Relaxed crystal structures

ZrNb2C2 (P-3m1), relaxed in r2SCAN:
{"group": "P-3m1", "cell": {"a": 3.222, "c": 7.693}, "sites": [["Zr", "1a", 0, 0, 0], ["Nb", "2d", "1/3", "2/3", 0.6683], ["C", "2d", "1/3", "2/3", 0.1885]]}

Zr2NbC2 (C2/m), relaxed in r2SCAN:
{"group": "C2/m", "cell": {"a": 5.601, "b": 9.85, "c": 5.585, "beta": 106.8}, "sites": [["Zr", "8j", 0.261, 0.3385, 0.2579], ["Nb", "4i", 0.2793, 0, 0.2668], ["C", "2b", 0, 0.5, 0], ["C", "2c", 0, 0, 0.5], ["C", "4h", 0, 0.3401, 0.5]]}
